Relaxed structures: MoSeTe on WTeS

In the stack, the two sheets are strained by up to about 3% to share a cell.

The stack (Mo7S7Se7Te14W7), relaxed in r2SCAN+rVV10:
42
Lattice="8.9611 0 0 -4.4806 7.7606 0 0 0 24.4512" pbc="T T F"
Te 3.84 0.739 7.014
Te 0.64 1.847 7.014
Te 6.401 2.956 7.014
Te 3.201 4.065 7.014
Te 0 5.174 7.013
Te -3.201 6.282 7.014
Te 2.561 7.391 7.014
W -0.001 0 8.895
W 5.76 1.109 8.896
W 2.56 2.218 8.895
W -0.641 3.327 8.894
W 5.121 4.434 8.895
W 1.92 5.542 8.894
W -1.278 6.652 8.894
S 3.84 0.741 10.36
S 0.635 1.85 10.356
S 6.403 2.957 10.362
S 3.201 4.063 10.36
S 0.001 5.174 10.362
S -3.196 6.284 10.35
S 2.558 7.385 10.357
Te 7.352 0.544 13.979
Te 1.595 1.647 13.979
Te 4.789 2.756 13.974
Te -0.971 3.864 13.975
Te 2.229 4.977 13.976
Te 5.428 6.081 13.984
Te -0.33 7.19 13.976
Mo 0.31 0.171 15.847
Mo 3.512 1.278 15.846
Mo 6.71 2.388 15.846
Mo 0.95 3.496 15.845
Mo 4.149 4.604 15.847
Mo -1.61 5.712 15.846
Mo 1.59 6.822 15.846
Se 7.351 0.54 17.465
Se 1.59 1.648 17.464
Se 4.79 2.757 17.464
Se -0.969 3.866 17.465
Se 2.23 4.974 17.464
Se 5.43 6.083 17.465
Se -0.33 7.191 17.464
